Relaxed structures: amorphous Nb0.5Si0.5O1.37N0.59 on GaN

The learned potential PET-MAD made the insulator by melting and quenching. DFT then relaxed each cell, the stacks only partly.

A cell of the glass alone (N23Nb19O51Si19), relaxed in r2SCAN:
112
Lattice="11.5356 0.172 0.0527 0.172 11.7759 -0.3877 0.0527 -0.3877 11.9149" pbc="T T T"
O 2.479 11.606 -0.29
Nb 9.577 11.253 -0.179
Nb 2.251 3.568 -0.086
O 9.022 6.319 -0.045
O 9.441 9.393 0.144
Nb 3.185 7.576 0.218
N 0.096 4.656 0.33
Nb 11.046 6.604 0.275
N 0.802 2.131 0.74
Si 10.959 3.302 0.726
Si 6.178 0.265 0.838
O 6.784 8.216 0.914
N 7.901 0.445 1.089
Nb 0.882 0.335 1.198
O 5.861 10.689 1.183
O 4.214 8.652 1.538
N 10.371 0.431 1.638
O 5.481 1.519 1.602
Si 5.724 9.178 1.726
O 2.38 6.626 1.816
O 10.125 3.084 2.106
O 10.586 7.079 2.06
O 2.426 3.903 2.178
Nb 8.946 1.617 2.434
N 7.491 3.187 2.602
Si 5.985 2.39 2.838
Si 2.042 5.472 2.821
O 1.608 0.284 2.943
O 4.764 3.336 3.283
O 6.313 9.143 3.263
O 0.509 5.245 3.354
Si 10.593 6.177 3.425
O 1.15 8.64 3.383
O 9.248 5.272 3.484
Si 3.212 3.529 3.662
Si 7.815 4.517 3.702
O 6.583 5.639 3.698
O 6.246 1.398 4.105
N 3.183 5.222 4.095
N 9.462 9.664 4.163
N 8.846 1.262 4.406
O 11.573 11.122 4.458
Nb 11.392 8.965 4.551
Nb 7.662 9.371 4.624
N 2.401 2.471 4.704
O 10.639 7.19 4.681
Nb 1.333 0.534 4.809
Nb 4.975 5.844 4.751
Si 7.42 1.977 5.095
Nb 9.708 11.516 5.134
N 7.746 3.703 5.215
O 7.619 11.015 5.356
O 0.146 1.593 5.647
O 4.765 7.614 5.633
O 2.757 11.534 5.631
O 7.641 8.035 5.984
N 5.377 4.721 6.063
O 0.289 9.178 6.332
Nb 1.618 3.103 6.427
O 6.656 2.045 6.567
Si 6.67 3.723 6.562
O 1.728 7.12 6.71
N 9.829 11.602 6.938
O 11.456 4.206 6.995
N 2.631 4.474 6.972
Nb 4.512 8.282 7.346
Si 1.311 8.564 7.398
O 4.966 10.321 7.393
O 9.607 6.474 7.481
N 2.808 9.399 7.516
Nb 3.215 11.324 7.489
Si 2.388 5.966 7.7
O 1.97 1.661 7.76
Nb 8.178 7.77 7.843
O 7.064 4.106 8.088
O 3.741 6.77 8.216
N 9.134 9.186 8.22
Nb 10.848 5.359 8.293
O 6.17 8.383 8.276
Si 9.143 10.924 8.339
N 7.478 11.303 8.368
N 1.126 5.805 8.843
N 0.8 8.581 9.021
O 11.036 1.872 9.058
Nb 6.112 10.568 9.143
O 4.264 0.43 9.215
Si 1.104 1.401 9.155
N 1.597 -0.26 9.307
O 8.353 2.149 9.408
Si 7.092 3.198 9.45
N 9.798 4.347 9.596
O 5.709 2.475 9.734
O 7.975 6.7 9.731
Si 9.836 2.631 9.857
Si 0.639 7.119 9.856
O 9.732 11.293 9.856
O 1.592 2.582 10.142
O 10.627 6.777 10.113
Nb 1.743 9.974 10.268
Si 8.604 5.312 10.444
Si 4.851 1.322 10.488
N 7.185 9.412 10.493
O 7.383 4.27 10.642
O 3.088 8.799 10.784
N 5.728 0.05 11.162
O 4.604 6.579 11.316
Nb 7.948 8.057 11.341
O 0.252 10.263 11.404
O 3.83 2.078 11.49
O 10.005 2.387 11.455
O 2.794 4.819 11.536
N 1.117 7.071 11.477

A cell of the glass alone (N23Nb19O51Si19), relaxed in r2SCAN:
112
Lattice="11.7009 0.0278 -0.1781 0.0278 11.7213 -0.4759 -0.1781 -0.4759 11.6381" pbc="T T T"
O 8.044 6.697 -0.294
O 6.407 4.475 -0.197
Nb 3.409 7.693 -0.248
O 11.385 1.692 -0.009
Nb 9.899 7.098 0.23
Nb 10.889 3.498 0.527
Si 11.375 0.209 0.572
O 10.078 5.283 0.558
Nb 6.494 6.188 0.629
O 2.353 9.059 0.708
Si 7.418 9.406 0.694
O 6.329 8.197 0.848
Si 2.767 0.64 1.105
O 6.58 1.551 1.132
O 2.755 2.26 1.187
O 11.648 7.371 1.182
N 9.012 8.876 1.188
O 3.036 6.773 1.34
Si 5.717 0.163 1.424
N 1.272 -0.03 1.59
O 10.694 11.631 1.563
O 9.547 2.701 1.695
N 0.598 3.839 1.753
N 6.705 10.727 1.765
O 4.179 0.224 1.9
O 7.48 5.136 1.979
Nb 1.458 8.131 2.103
Si 2.091 3.26 2.284
O 5.372 6.278 2.271
Si 0.426 11.207 2.515
N 3.11 4.485 2.798
O 9.147 6.857 2.891
N 0.532 9.527 2.861
Nb 9.185 9.019 3.126
Si 8.115 5.633 3.339
Nb 3.927 5.96 3.313
O 4.798 9.68 3.263
Si 6.306 10.313 3.408
Nb 9.284 2.727 3.547
O 1.923 2.325 3.645
N 7.365 8.985 3.795
O 9.785 10.619 3.879
N 9.332 4.617 3.966
O 0.79 6.638 3.953
N 2.976 7.852 3.98
O 7.74 1.834 4.147
Nb 10.633 6.371 4.246
O 10.655 2.074 4.503
N 10.418 8.22 4.477
N 0.57 -0.029 4.63
N 7.119 6.245 4.601
Si 4.141 8.982 4.558
N 6.255 11.382 4.809
Nb 11.45 10.132 4.854
Si 1.726 7.461 5.085
Si 6.945 7.908 5.066
Nb 0.949 1.922 5.163
N 4.476 5.519 5.283
O 5.37 8.231 5.368
O 6.461 3.658 5.611
Si 6.125 5.242 5.632
O 3.704 10.134 5.616
O 1.086 8.797 5.669
Nb 6.809 1.776 5.887
O 0.526 3.738 5.923
O 10.659 5.885 6.04
O 2.084 6.37 6.211
O 7.834 8.304 6.374
Nb 5.165 11.138 6.416
N 2.058 1.369 6.535
O 10.91 10.623 6.521
Si 3.405 5.482 6.634
Si 11.32 4.568 6.79
N 5.116 1.338 7.049
O 8.067 1.726 7.107
O 6.482 5.877 7.092
N 3.175 3.986 7.32
O 10.192 3.546 7.355
Nb 3.351 2.192 7.602
N 6.356 10.282 7.749
Si 7.605 9.056 7.796
O 4.005 6.475 7.878
O 0.297 5.303 8.236
O 0.005 8.578 8.497
N 8.982 9.78 8.507
Nb 11 10.53 8.496
O 3.941 10.765 8.495
Nb 5.624 6.257 8.73
O 10.323 0.729 8.792
Nb 9.673 2.459 8.817
N 6.519 7.993 8.776
O 1.151 11.032 8.844
O 5.812 4.308 8.955
Nb 0.206 6.917 9.239
O 2.797 1.439 9.295
Nb 5.507 9.634 9.501
Si 2.645 -0.14 9.654
O 8.085 3.129 9.651
Si 6.522 3.34 10.008
O 5.944 1.815 10.137
O 10.732 3.201 10.085
Si 8.704 10.393 10.105
O 1.856 6.766 10.245
N 10.447 6.877 10.164
O 4.172 8.658 10.332
N 10.415 10.522 10.499
O 8.048 0.26 10.664
O 4.824 6.169 10.791
N 7.37 9.539 10.761
O 5.504 11.23 10.859
O 2.802 -0.324 11.237
Si 6.601 0.772 11.161

A cell of the glass alone (N23Nb19O51Si19), relaxed in r2SCAN:
112
Lattice="11.7771 -0.0269 -0.2685 -0.0269 11.6951 -0.0892 -0.2685 -0.0892 11.8639" pbc="T T T"
O 10.195 10.495 -0.104
Si 2.733 1.479 0.18
Si 9.941 0.273 0.566
O 1.35 2.064 0.681
O 7.112 6.128 0.723
Nb 6.808 10.718 0.751
O 8.336 0.301 0.861
Si 11.613 2.077 0.915
Nb 11.163 5.427 0.899
O 9.263 8.226 0.922
N 4.863 10.603 0.932
O 4.685 5.041 1.198
N 11.399 3.703 1.337
N 3.855 1.772 1.391
Nb 1.042 8.393 1.441
Nb 7.507 7.782 1.61
N 11.111 0.683 1.832
Nb 5.183 2.893 1.876
O 5.408 7.562 2.077
N 2.858 8.775 2.118
O 9.764 5.689 2.231
N 0.533 6.788 2.159
O 7.015 9.674 2.294
Nb 4.548 9.286 2.413
O -0.003 9.75 2.363
Si 11.483 11.146 2.862
N 6.201 1.854 3.007
Nb 4.367 5.833 2.961
O 7.94 7.149 3.242
O 2.588 5.818 3.373
O 4.81 4.162 3.503
O 10.132 11.072 3.769
Nb 9.621 6.209 4.007
O 1.014 11.323 4.128
O 4.587 9.562 4.341
O 11.471 6.159 4.413
Si 6.387 1.37 4.593
O 4.883 6.711 4.574
Nb 1.448 6.86 4.578
O 7.969 0.919 4.757
O 1.638 8.779 4.759
Si 9.07 11.47 4.915
O 9.062 4.748 4.952
O 5.41 0.179 5.108
O 9.564 7.779 5.128
O 8.257 10.106 5.204
Si 1.589 10.31 5.283
Si 4.674 10.559 5.61
O 5.908 2.471 5.789
O 6.736 5.546 5.921
Si 5.251 6.124 6.018
Si 8.608 8.741 5.964
N 3.003 10.896 6.107
N 2.077 6.27 6.158
N 9.926 0.29 6.422
O 7.21 8.071 6.356
O 0.393 10.284 6.438
O 4.329 4.853 6.555
Nb 8.177 4.541 6.705
O 8.965 2.813 7.013
N 5.582 10.114 7.039
O 4.932 7.3 7.109
O 9.38 9.09 7.349
Si 8.963 1.268 7.441
O 3.407 1.769 7.375
Nb 5.085 3.158 7.38
Si 6.025 8.492 7.377
Nb 11.425 11.315 7.477
Si 2.921 0.182 7.634
O 7.449 0.769 7.699
Nb 2.559 5.391 7.835
O 6.651 3.903 7.885
N 1.244 4.107 7.997
N 8.943 5.621 7.978
N 1.31 0.652 8.133
Nb 5.906 11.58 8.529
O 3.686 3.902 8.719
O 11.063 7.394 8.701
Si 10.142 8.731 8.714
O 10.023 1.035 8.751
N 3.948 11.351 8.805
Nb 1.964 2.559 8.887
O 6.527 8.209 8.902
O 11.149 10.043 8.852
O 5.482 1.943 9.03
N 2.188 6.722 9.269
O 7.163 10.588 9.465
O 9.519 3.34 9.768
Nb 8.764 5.044 9.794
Si 10.527 2.076 9.946
O 0.309 2.435 9.911
N 9.028 8.613 10.013
Si 7.376 9.043 9.995
O 6.949 5.106 10.122
Nb 0.479 6.849 10.372
N 3.663 8.965 10.425
Si 3.185 7.365 10.524
N 3.135 2.018 10.557
Si 4.883 1.954 10.6
O 4.413 6.311 10.71
O 5.482 0.365 10.888
Nb 3.75 10.696 10.866
O 0.152 5.259 11.165
O 9.51 5.821 11.276
N 11.42 8.192 11.34
N 10.289 1.464 11.479
Nb 5.606 5.075 11.504
Si 9.835 8.808 11.542
N 5.585 3.107 11.648
N 6.79 9.084 11.575
O 2.171 11.458 11.58
O 2.01 7.327 11.695

A cell of the glass alone (N23Nb19O51Si19), relaxed in r2SCAN:
112
Lattice="12.1243 0.0608 0.0003 0.0608 12.1956 0.079 0.0003 0.079 12.1207" pbc="T T T"
O 10.863 0.449 0.131
N 1.916 3.899 0.307
Si 12.011 11.475 0.339
O 9.054 2.316 0.545
O 11.55 2.996 0.491
Si 0.259 4.33 0.509
N 9.963 6.752 0.523
N 2.815 9.668 0.73
Si 3.19 4.883 0.809
O 6.429 5.89 0.818
O 4.697 12.076 0.801
O 11.309 10.161 1.004
N 2.674 6.507 1.088
O 7.224 8.516 1.066
O 1.154 12.041 1.176
Nb 2.92 11.343 1.296
O 7.499 0.537 1.756
N 12.012 5.352 1.948
Si 5.921 5.026 2.132
N 4.219 4.841 2.172
Si 10.569 6.408 2.209
Nb 5.961 11.996 2.17
Nb 8.327 2.358 2.311
N 6.867 3.607 2.315
O 4.942 7.829 2.385
Si 6.348 8.593 2.442
Si 10.958 9.624 2.497
O 6.114 10.217 2.645
N 10.589 8.006 2.889
O 1.399 3.177 3.005
O 9.616 10.294 3.123
O 2.353 8.06 3.219
N 3.147 11.067 3.244
O 9.736 2.936 3.267
Si 0.776 4.709 3.281
Nb 3.65 6.569 3.261
O 9.772 5.56 3.365
O 0.102 10.092 3.394
O 5 0.721 3.458
N 7.327 8.111 3.742
O 2.054 5.573 3.766
N 6.029 5.601 3.756
Nb 1.845 9.655 3.942
O 7.442 1.922 4.124
Si 3.704 0.057 4.218
Nb 9.03 8.79 4.275
Nb 6.544 3.497 4.411
O 2.541 1.123 4.481
O 12.044 4.266 4.605
Nb 1.228 2.449 4.748
Nb 9.969 4.274 5.022
Nb 7.296 6.422 5.055
O 4.042 7.241 5.061
O 11.951 1.462 5.248
O 4.868 2.968 5.215
N 7.928 4.513 5.279
O 9.012 7.292 5.436
O 8.751 10.1 5.646
O 4.328 11.677 5.691
N 1.801 9.662 5.755
O 10.099 2.708 5.94
O 2.296 3.276 6.069
O 9.286 0.415 6.377
Si 10.796 1.099 6.481
Si 3.874 3.145 6.475
O 10.425 5.398 6.511
Si 4.635 7.514 6.535
N 6.206 6.775 6.612
O 11.661 11.752 6.722
Si 8.624 11.218 6.817
O 4.877 9.089 6.942
O 6.999 11.447 7.013
Nb 0.402 10.071 7.056
O 4.372 4.476 7.189
Nb 5.202 10.938 7.17
O 11.038 8.887 7.271
O 4.024 1.852 7.437
O 3.664 6.902 7.689
O 11.248 1.659 7.949
Si 10.137 5.437 8.136
N 8.417 5.278 8.21
O 9.159 10.58 8.212
O 8.082 8.093 8.349
Si 3.887 5.45 8.39
Nb 7.149 6.475 8.448
O 10.926 4.169 8.712
Nb 9.825 8.842 8.725
N 1.198 10.007 8.686
N 4.52 11.717 8.689
Si 3.975 1.087 8.86
N 10.526 6.825 9.124
Si 11.324 2.693 9.168
O 5.342 5.623 9.231
N 2.693 4.807 9.331
O 0.7 2.645 9.794
O 11.06 9.336 10.096
N 3.517 1.918 10.173
Si 0.552 9.641 10.18
O 10.322 2.247 10.361
Nb 2.321 3.392 10.435
O 7.257 6.58 10.576
O 8.823 8.704 10.789
Nb 11.369 7.012 10.91
N 1.021 8.147 10.969
N 4.39 7.641 11.068
O 0.573 10.998 11.087
Nb 5.387 6.141 11.189
N 11.995 5.406 11.264
O 4.252 4.669 11.664
Si 10.471 2.075 11.954
Nb 8.275 7.551 11.999
Nb 2.701 7.994 12

A cell of the glass alone (N23Nb19O51Si19), relaxed in r2SCAN:
112
Lattice="12.3499 0.1246 0.0748 0.1246 12.6953 0.2604 0.0748 0.2604 12.2693" pbc="T T T"
O 10.918 7.335 0.304
N 2.611 6.558 0.634
Si 9.426 7.994 0.56
O 3.909 11.48 0.6
N 11.126 11.684 0.928
O 6.674 12.444 0.944
Nb 4.724 0.154 1.074
Si 3.479 7.778 1.433
O 1.338 11.232 1.848
O 5.684 2.421 1.951
N 8.942 7.744 2.128
Si 12.078 11.371 2.216
O 4.715 7.087 2.274
O 2.7 8.775 2.532
N 3.669 0.193 2.786
Nb 2.948 10.918 2.806
O 5.024 10.434 2.869
O 4.447 4.512 3.016
O 11.714 10.027 3.085
Si 5.382 3.223 3.341
O 11.92 12.564 3.375
Si 4.448 6.073 3.553
Nb 8.729 7.792 3.888
O 6.792 3.711 3.977
O 3.038 6.61 4.164
N 7.055 8.726 4.188
O 4.738 2.157 4.343
Si 3.831 0.8 4.399
O 8.657 5.936 4.505
Nb 2.387 8.452 4.51
Nb 5.803 9.986 4.48
N 2.504 10.489 4.476
Si 11.623 9.466 4.606
O 10.201 8.666 4.696
N 9.402 0.47 4.759
N 5.665 6.085 4.768
N 0.631 8.386 4.877
O 7.167 11.341 4.948
Nb 11.33 12.735 5.113
Nb 7.195 5.079 5.244
O 4.433 8.793 5.268
O 2.665 1.243 5.443
O 12.018 1.64 5.423
O 4.8 12.353 5.539
O 11.458 10.789 5.636
Nb 8.199 12.382 6.05
Nb 5.203 7.42 6.528
N 6.755 0.948 6.614
O 7.662 3.76 6.681
O 2.979 3.903 6.938
O 7.063 6.378 6.891
Si 5.442 12.698 7.012
Si 11.874 1.599 7.065
N 3.712 6.603 7.179
Nb 2.663 2.044 7.268
O 10.88 2.882 7.399
O 8.981 11.346 7.401
O 11.396 12.736 7.404
O 10.708 8.841 7.498
O 4.245 0.742 7.68
N 5.806 8.688 7.723
O 5.903 11.32 7.714
N 0.979 1.69 7.75
Nb 7.487 2.349 7.913
Si 3.295 5.167 7.933
N 9.567 6.071 8.039
Nb 10.933 10.718 8.01
O 12.169 6.643 8.133
O 8.816 1.011 8.347
Si 7.884 6.54 8.298
Si 10.732 7.416 8.322
Nb 10.322 4.285 8.55
Si 5.981 10 8.699
O 0.326 10.396 8.75
O 8.183 8.04 8.781
O 6.016 2.579 8.915
O 4.58 4.759 8.861
O 2.002 5.256 8.937
O 3.23 2.325 9.223
O 8.862 3.521 9.202
Si 0.544 5.779 9.35
O 6.907 5.89 9.421
O 7.413 10.291 9.53
N 10.023 10.74 9.621
Nb 8.335 12.128 9.56
O 11.775 4.682 9.708
Nb 4.61 1.315 9.855
N 10.611 7.922 9.946
O 4.914 10.063 9.913
Si 5.41 5.571 9.978
O 2.379 9.141 10.012
Si 1.012 10.065 10.179
Nb 8.945 8.983 10.28
N 6.803 12.969 10.349
O 4.415 6.784 10.42
O 4.015 12.405 10.434
N 0.779 6.813 10.669
O 1.753 11.281 10.939
Nb 3.556 10.554 11.119
Nb 2.767 7.394 11.192
Si 11.798 7.909 11.193
O 5.654 4.697 11.324
O 12.387 9.439 11.3
N 8.989 12.451 11.468
Si 7.447 0.617 11.619
O 8.466 7.703 11.641
N 7.5 2.311 11.835
N 4.682 1.763 11.865
N 9.463 9.826 12.139
Nb 6.002 3.147 12.336
N 3.712 9.052 12.321
Si 10.026 11.388 12.292

A cell of the glass alone (N23Nb19O51Si19), relaxed in r2SCAN:
112
Lattice="11.9877 0.0364 -0.0455 0.0364 12.0383 0.0601 -0.0455 0.0601 11.7783" pbc="T T T"
Nb 7.636 4.939 0.158
O 11.89 7.316 0.177
O 2.57 11.572 0.246
Nb 4.503 11.151 0.323
N 11.233 4.179 0.425
Nb 3.135 4.729 0.547
Si 8.264 8.239 0.51
Si 0.97 11.529 0.545
O 0.407 1.064 0.789
N 4.335 6.396 0.791
O 8.318 6.619 0.757
N 9.376 11.756 0.786
Nb 0.825 2.823 1.089
Nb 4.979 2.487 1.187
N 6.814 3.386 1.232
N 1.618 5.406 1.292
O 6.087 10.838 1.411
N 2.766 2.707 1.48
O 3.804 9.502 1.523
Si 0.427 6.626 1.589
Nb 3.108 7.853 1.607
O 7.918 8.96 1.908
Si 10.697 4.526 1.988
O 4.506 4.327 2.123
O 9.076 4.331 2.123
O 0.803 10.944 2.075
Si 9.138 0.226 2.322
Si 4.935 5.903 2.317
O 1.302 7.813 2.291
O 11.162 6.045 2.403
O 4.899 1.228 2.502
Si 7.931 3.2 2.528
Si 7.049 10.183 2.533
O 8.559 1.737 2.604
N 11.603 3.346 2.812
O 6.486 5.942 2.841
O 10.603 0.301 3.089
O 8.111 11.269 3.129
N 3.939 6.868 3.293
Si 0.162 11.709 3.325
Nb 3.163 1.444 3.473
O 6.117 9.564 3.719
N 1.098 1.052 3.756
O 7.378 3.747 3.972
Si 6.794 5.24 4.314
O 3.58 11.825 4.413
Nb 0.03 2.428 4.529
O 0.103 10.651 4.529
N 3.671 2.723 4.57
Si 4.183 6.532 4.946
N 5.242 5.096 5.082
O 7.813 6.195 5.151
Si 5.88 9.173 5.259
O 1.111 3.703 5.388
O 5.059 7.782 5.553
Si 4.61 3.613 5.703
O 2.812 6.217 5.771
O 11.005 1.85 5.922
O 7.361 8.89 5.897
Si 3.757 11.296 5.949
O 5.082 10.345 6.026
Nb 0.598 10.303 6.295
O 5.712 2.595 6.374
O 0.263 8.432 6.449
N 2.357 10.584 6.52
Nb 1.69 4.908 6.695
O 3.994 0.587 6.788
Nb 7.97 7.303 6.751
O 3.61 3.912 6.955
N 0.068 5.661 7.194
O 9.732 7.417 7.225
O 8.853 1.117 7.444
Si 5.228 1.402 7.37
N 11.431 11.32 7.448
Nb 10.779 0.936 7.747
O 7.14 5.842 7.668
Nb 11.697 7.407 7.787
O 6.373 0.418 7.861
O 7.028 8.215 8.42
N 1.734 3.944 8.498
N 4.302 5.747 8.644
O 1.721 7.435 8.591
O 0.21 1.781 8.75
O 4.629 2.157 8.774
Nb 7.939 0.639 9.03
Nb 6.003 6.52 9.049
Nb 3.58 4.071 9.105
Si 0.565 3.186 9.471
O 11.146 4.029 9.501
O 4.77 8.07 9.533
O 11.322 8.258 9.466
O 9.843 0.519 9.613
N 7.834 10.857 9.731
Nb 3.032 7.225 9.834
Nb 6.445 9.593 9.854
O 6.931 2.018 9.962
Si 5.333 2.129 10.309
O 10.139 6.246 10.446
O 2.633 5.408 10.48
N 4.905 10.567 10.468
N 6.499 5.6 10.598
Si 10.404 4.673 10.777
O 1.253 3.073 10.945
N 4.468 3.52 10.896
O 8.878 4.092 10.92
Si 10.704 7.733 10.878
Nb 9.995 10.965 11.103
N 11.826 10.932 11.22
O 6.896 8.56 11.327
O 2.507 8.021 11.403
N 9.58 8.859 11.456
N 4.998 1.097 11.599
